Relaxed structures from a DFT study of a regular Si-O bond near the interface of amorphous SiO2 on amorphous InGaZnO4 (model 2)

They can include metastable forms and reference structures, such as a clean host or a free molecule. Learned potentials proposed many of the starting structures, and made any amorphous part.

A reaction's end (Ga20HIn20O150Si35Zn20, net moment 1 μB), relaxed in HSE06:
246
Lattice="11 0 0 0 11 0 0 0 26.7144" pbc="T T T"
In 8.338 5.684 0.045
O 6.947 1.398 0.123
In 10.998 9.039 0.078
O 3.532 9.067 0.124
Zn 9.008 1.143 0.203
O 7.222 3.89 0.523
Zn 10.701 3.509 0.619
O 6.719 6.866 0.731
Zn 5.874 0.095 0.937
O 6.818 9.435 0.908
O 9.747 10.553 0.982
Ga 2.544 10.537 1.104
Zn 2.682 7.579 1.226
O 9.783 7.861 1.35
O 9.49 2.392 1.743
Zn 2.33 2.584 1.728
O 3.981 6.27 1.709
O 4.23 0.027 1.799
O 1.466 9.183 1.807
O 0.973 4.08 2.028
O 9.048 5.329 2.052
O 1.633 0.867 2.151
Zn 10.723 6.535 2.33
In 8.512 9.237 2.268
Zn 10.555 0.755 2.425
In 7.896 3.428 2.589
In 5.744 6.662 2.592
O 1.505 6.841 2.937
O 3.508 3.357 2.971
In 2.864 5.279 3.202
O 6.599 2.028 3.389
O 7.472 7.646 3.45
Ga 4.555 10.277 3.48
O 8.924 10.823 3.533
O 6.759 5.077 3.64
Ga 1.635 8.597 3.633
O 3.53 8.773 3.728
In 0.087 3.633 3.838
Ga 8.497 5.986 3.798
O 6.351 10.201 3.772
Zn 4.799 2.414 4.019
O 0.152 1.654 4.22
Zn 1.907 0.833 4.262
Ga 7.355 0.673 4.42
O 9.15 4.057 4.372
O 4.447 6.278 4.419
O 10.08 6.696 4.401
O 3.854 0.637 4.508
O 0.916 10.018 4.611
Zn 10.084 0.115 5.138
O 1.546 4.666 5.084
Zn 6.88 8.69 5.115
Ga 5.737 5.155 5.325
Ga 3.713 7.731 5.458
O 1.783 7.794 5.54
O 8.615 1.346 5.643
O 4.561 3.677 5.585
O 5.026 9.022 5.974
Ga 2.77 3.644 6.138
In 0.247 6.362 6.106
O 6.634 6.728 6.134
O 8.303 9.571 6.105
O 6.162 0.971 6.253
O 2.341 1.839 6.269
In 9.008 3.247 6.384
O 7.043 4.228 6.402
In 4.308 0.074 6.521
Ga 1.092 9.501 6.459
O 10.996 10.993 6.911
O 3.947 6.7 7.035
O 9.544 5.317 7.082
Zn 7.852 0.388 7.283
Zn 6.155 2.696 7.274
Ga 7.733 5.796 7.317
O 2.692 9.897 7.265
Ga 0.879 1.514 7.4
O 10.855 3.03 7.375
O 10.866 8.343 7.437
Zn 5.549 7.748 7.494
Ga 9.044 8.841 7.577
O 2.808 4.138 7.894
O 8.043 2.28 8.128
O 1.042 6.108 8.162
O 8.21 7.396 8.338
Ga 2.947 5.974 8.365
O 4.401 0.625 8.593
Zn 10.916 4.542 8.594
O 8.365 10.12 8.784
Zn 3.317 2.527 8.878
O 5.396 3.079 9.005
O 1.634 1.482 9.079
O 7.17 5.267 9.06
O 5.415 8.745 9.059
Ga 0.639 7.827 9.221
In 3.54 9.708 9.17
O 2.547 7.747 9.54
Ga 8.593 2.703 9.808
O 4.15 5.77 9.81
Ga 8.685 6.195 9.817
Ga 5.637 4.665 9.913
O 0.479 9.578 10.04
Zn 9.813 10.58 10.028
O 9.479 4.397 10.125
O 9.946 1.514 10.184
O 10.299 7.088 10.228
In 7.024 8.979 10.292
In 5.279 1.36 10.4
Ga 0.676 1.994 10.533
O 3.699 2.644 10.854
O 1.036 3.787 10.906
O 7.346 2.163 11.097
Ga 3.672 7.072 11.139
O 3.464 10.558 11.053
O 7.849 7.149 11.174
O 6.084 10.651 11.284
O 8.703 9.746 11.526
Ga 2.737 3.892 11.691
O 5.918 4.759 11.739
In 1.549 10.101 11.736
Zn 10.567 4.677 11.913
O 5.266 7.866 11.881
O 0.909 1.091 12.105
O 2.984 5.666 12.249
In 9.63 7.956 12.242
O 2.675 8.252 12.268
In 7.609 0.408 12.432
Zn 6.909 3.397 12.671
In 4.367 9.639 12.745
O 10.745 6.316 12.829
In 6.663 6.431 12.765
Zn 1.435 7.044 13.173
O 0.286 9.056 13.292
O 6.188 1.832 13.488
O 2.611 3.409 13.463
O 10.335 3.461 13.623
O 8.068 4.725 13.551
O 8.138 7.58 13.828
O 2.428 10.467 13.787
O 8.948 0.684 13.861
In 0.949 2.109 13.881
O 5.588 10.47 14.157
In 3.458 5.084 14.274
O 5.269 6.216 14.413
Si 1.121 9.846 14.473
Si 9.163 4.085 14.586
Si 5.617 0.974 14.747
O 0.15 0.054 14.985
O 2.166 6.513 15.062
Si 9.514 10.958 15.148
O 4.17 1.519 15.236
O 8.305 3.007 15.442
Si 8.148 8.094 15.36
O 8.971 9.466 15.353
O 4.021 8.229 15.622
O 1.648 2.405 15.726
Si 5.289 7.227 15.712
O 1.427 8.912 15.746
O 9.838 5.006 15.761
O 6.585 8.145 15.804
O 6.605 1.116 16.036
Si 2.512 7.767 16.043
Si 3.171 2.391 16.131
O 3.877 3.969 16.149
O 9.186 0.762 16.5
Si 7.983 1.831 16.491
O 8.825 7.207 16.506
H 1.302 4.689 16.962
O 5.083 6.205 16.95
Si 9.375 5.82 17.086
Si 4.651 4.725 17.419
O 2.533 7.499 17.619
O 3.182 1.947 17.671
O 5.92 3.87 17.832
O 8.234 5.035 17.916
O 7.96 2.391 18.004
O 10.522 6.18 18.167
O 0.771 0.773 18.415
Si 7.389 3.803 18.51
O 3.657 4.812 18.659
Si 2.042 1.756 18.79
Si 2.574 7.903 19.182
O 1.422 3.164 19.277
O 9.89 9.77 19.259
O 2.989 9.439 19.433
Si 10.876 0.044 19.567
Si 10.854 6.54 19.716
O 1.134 7.513 19.77
O 2.921 1.057 19.96
O 3.653 7.036 19.991
O 7.338 3.84 20.115
Si 3.805 5.449 20.148
O 9.944 1.128 20.349
O 0.132 5.134 20.49
O 9.705 7.427 20.452
Si 2.578 10.583 20.513
Si 9.311 8.99 20.604
O 0.982 10.502 20.631
Si 1.27 3.987 20.66
O 5.258 5.249 20.742
O 2.658 4.746 21.029
O 7.722 9.054 20.961
Si 6.491 4.438 21.36
Si 9.414 0.59 21.79
O 0.999 2.875 21.796
O 9.841 9.981 21.832
O 7.796 0.535 21.899
O 3.224 10.437 21.954
O 5.866 3.247 22.246
O 7.37 5.456 22.215
Si 7.274 10.009 22.224
O 5.685 9.876 22.313
O 10.051 1.522 22.936
Si 4.423 10.595 22.999
Si 0.468 2.272 23.186
O 4.862 1.101 23.351
O 9.628 4.987 23.398
O 8.811 7.391 23.363
Si 8.262 5.866 23.495
Si 5.297 2.623 23.6
O 7.871 9.722 23.712
O 1.386 1.225 24.03
O 3.947 3.357 24.17
O 0.472 3.486 24.233
O 0.94 6.007 24.29
Si 8.882 8.642 24.387
O 3.925 9.904 24.357
Si 10.777 4.899 24.502
O 6.445 2.792 24.74
O 3.221 7.355 24.792
O 7.529 5.605 24.878
O 10.316 9.136 24.855
Si 2.065 6.383 25.388
Si 4.014 8.656 25.364
O 5.591 8.303 25.464
Si 1.206 1.282 25.655
Si 3.46 3.527 25.699
O 8.171 8.143 25.786
O 2.777 4.973 25.898
O 10.212 4.91 26.041
O 10.785 1.836 26.186
O 2.368 2.387 26.245
O 1.544 10.829 26.264
Si 6.345 2.859 26.359
Si 6.755 8.213 26.547
O 1.321 7.153 26.594
O 4.749 3.16 26.651

A reaction's end (Ga20HIn20O150Si35Zn20, net moment 1 μB), relaxed in HSE06:
246
Lattice="11 0 0 0 11 0 0 0 26.7144" pbc="T T T"
O 6.942 1.416 0.128
In 8.343 5.698 0.051
O 3.53 9.075 0.127
In 10.993 9.052 0.076
Zn 9.007 1.157 0.194
O 7.215 3.909 0.53
Zn 10.705 3.518 0.609
O 6.72 6.877 0.735
Zn 5.87 0.107 0.929
O 6.812 9.447 0.904
O 9.742 10.566 0.976
Ga 2.539 10.551 1.093
Zn 2.679 7.588 1.224
O 9.778 7.871 1.349
O 9.491 2.404 1.736
Zn 2.328 2.592 1.723
O 3.976 6.277 1.706
O 4.225 0.042 1.792
O 1.461 9.198 1.8
O 0.972 4.091 2.024
O 1.628 0.877 2.145
O 9.05 5.338 2.054
Zn 10.72 6.547 2.33
In 8.506 9.248 2.263
Zn 10.551 0.765 2.42
In 7.896 3.436 2.587
In 5.739 6.668 2.59
O 1.502 6.853 2.931
O 3.501 3.364 2.974
In 2.859 5.287 3.197
O 6.598 2.038 3.388
O 7.467 7.654 3.446
Ga 4.551 10.287 3.471
O 8.92 10.833 3.527
O 6.758 5.085 3.64
Ga 1.633 8.61 3.625
O 3.528 8.781 3.72
In 0.083 3.641 3.832
Ga 8.492 5.996 3.797
O 6.347 10.211 3.765
Zn 4.796 2.422 4.018
O 0.146 1.663 4.215
Zn 1.904 0.844 4.255
Ga 7.353 0.681 4.415
O 9.147 4.064 4.37
O 4.444 6.285 4.415
O 10.076 6.705 4.399
O 3.852 0.644 4.503
O 0.913 10.026 4.605
Zn 10.08 0.119 5.132
O 1.541 4.675 5.081
Zn 6.875 8.697 5.106
Ga 5.734 5.162 5.323
Ga 3.71 7.738 5.452
O 1.782 7.802 5.534
O 8.611 1.349 5.641
O 4.558 3.685 5.584
O 5.024 9.028 5.967
Ga 2.767 3.654 6.133
In 0.244 6.369 6.1
O 6.634 6.732 6.133
O 8.301 9.571 6.095
O 6.158 0.979 6.253
O 2.336 1.849 6.253
In 9.003 3.252 6.379
O 7.038 4.231 6.404
In 4.306 0.08 6.516
Ga 1.087 9.505 6.452
O 10.994 10.997 6.905
O 3.946 6.708 7.03
O 9.541 5.323 7.082
Zn 7.847 0.39 7.279
Zn 6.151 2.701 7.283
Ga 7.729 5.798 7.318
O 2.689 9.902 7.256
Ga 0.878 1.52 7.385
O 10.85 3.034 7.371
O 10.86 8.342 7.425
Zn 5.549 7.755 7.487
Ga 9.036 8.839 7.569
O 2.812 4.144 7.891
O 8.038 2.285 8.123
O 1.045 6.112 8.156
O 8.203 7.398 8.342
Ga 2.953 5.979 8.363
O 4.396 0.63 8.591
Zn 10.917 4.548 8.587
O 8.359 10.121 8.772
Zn 3.319 2.54 8.883
O 5.398 3.075 9.023
O 5.415 8.758 9.048
O 1.64 1.487 9.06
O 7.174 5.263 9.063
Ga 0.64 7.824 9.209
In 3.535 9.71 9.159
O 2.552 7.744 9.539
Ga 8.593 2.708 9.799
O 4.163 5.773 9.805
Ga 8.687 6.196 9.816
Ga 5.645 4.665 9.926
O 0.494 9.581 10.008
Zn 9.821 10.57 9.999
O 9.479 4.397 10.121
O 9.939 1.509 10.165
O 10.302 7.09 10.222
In 7.014 8.966 10.299
In 5.258 1.352 10.41
Ga 0.671 1.99 10.505
O 3.69 2.649 10.87
O 1.03 3.782 10.892
O 3.463 10.563 11.045
O 7.361 2.171 11.104
Ga 3.688 7.073 11.133
O 7.859 7.138 11.185
O 6.083 10.652 11.293
O 8.712 9.74 11.502
Ga 2.719 3.897 11.701
In 1.547 10.09 11.719
O 5.938 4.765 11.751
Zn 10.563 4.667 11.903
O 5.289 7.879 11.85
O 0.884 1.073 12.069
In 9.639 7.941 12.242
O 3.013 5.667 12.251
O 2.694 8.248 12.272
In 7.644 0.418 12.387
Zn 6.917 3.399 12.688
In 4.368 9.634 12.73
O 10.764 6.296 12.822
In 6.666 6.439 12.786
Zn 1.459 7.015 13.174
O 0.291 9.025 13.238
O 6.199 1.823 13.482
O 2.534 3.447 13.474
O 10.283 3.426 13.59
O 8.032 4.702 13.646
In 0.913 2.115 13.826
O 8.164 7.564 13.838
O 2.389 10.47 13.788
O 8.791 0.526 13.98
O 5.493 10.48 14.19
In 3.48 5.074 14.283
O 5.264 6.31 14.411
Si 1.083 9.812 14.453
Si 9.174 4.059 14.624
Si 5.635 0.978 14.746
O 0.08 10.978 14.957
O 2.186 6.48 15.088
Si 9.478 10.839 15.225
O 4.233 1.655 15.286
Si 8.14 8.025 15.389
O 8.394 2.963 15.533
O 9.091 9.306 15.494
O 3.987 8.283 15.612
O 1.59 2.082 15.677
Si 5.295 7.334 15.696
O 6.576 8.28 15.736
O 1.369 8.848 15.707
O 9.929 4.984 15.752
H 4.349 3.157 15.901
O 6.613 1.105 16.04
O 4.275 4.141 16.043
Si 2.501 7.763 16.043
Si 2.858 1.221 16.113
Si 8 1.768 16.54
O 8.602 6.996 16.529
O 9.162 0.656 16.573
O 5.188 6.378 16.999
Si 9.463 5.766 17.099
Si 4.851 4.863 17.42
O 3.121 1.802 17.62
O 2.54 7.537 17.624
O 6.123 4.054 17.88
O 7.92 2.283 18.068
O 8.575 4.845 18.076
O 10.621 6.33 18.084
O 0.747 0.773 18.431
Si 7.534 3.747 18.598
O 3.751 4.834 18.577
Si 2.028 1.751 18.795
O 1.442 3.188 19.224
Si 2.613 7.934 19.187
O 9.869 9.775 19.265
O 3.03 9.469 19.455
Si 10.863 0.037 19.578
Si 10.897 6.595 19.672
O 1.178 7.558 19.802
O 2.882 1.093 20.01
O 3.7 7.041 19.957
Si 3.853 5.449 20.083
O 7.414 3.779 20.198
O 9.944 1.131 20.359
O 0.159 5.165 20.408
O 9.724 7.436 20.428
Si 2.572 10.599 20.532
Si 1.287 4.013 20.607
Si 9.307 8.991 20.612
O 0.977 10.48 20.628
O 5.304 5.227 20.682
O 2.692 4.751 20.951
O 7.719 9.048 20.978
Si 6.508 4.431 21.372
Si 9.414 0.596 21.799
O 0.993 2.924 21.766
O 9.837 9.985 21.84
O 7.796 0.542 21.908
O 3.211 10.454 21.978
O 7.35 5.478 22.232
Si 7.269 10.017 22.23
O 5.847 3.264 22.26
O 5.678 9.895 22.312
O 10.064 1.541 22.928
Si 4.42 10.611 23.009
Si 0.479 2.304 23.16
O 4.859 1.115 23.367
O 9.621 5.001 23.394
O 8.811 7.405 23.365
Si 8.257 5.882 23.501
Si 5.287 2.638 23.613
O 7.86 9.732 23.721
O 1.397 1.257 24.011
O 3.937 3.374 24.177
O 0.48 3.51 24.215
O 0.932 6.031 24.285
Si 8.878 8.655 24.39
O 3.932 9.918 24.369
Si 10.774 4.916 24.494
O 6.437 2.814 24.749
O 3.215 7.37 24.789
O 7.532 5.621 24.887
O 10.311 9.155 24.855
Si 2.056 6.401 25.386
Si 4.013 8.664 25.367
O 5.588 8.302 25.465
Si 1.204 1.3 25.637
Si 3.451 3.547 25.704
O 8.171 8.154 25.79
O 2.765 4.992 25.901
O 10.214 4.919 26.035
O 10.78 1.85 26.166
O 2.359 2.406 26.244
O 1.545 10.848 26.249
Si 6.337 2.878 26.367
Si 6.753 8.221 26.547
O 1.314 7.171 26.592
O 4.74 3.18 26.658
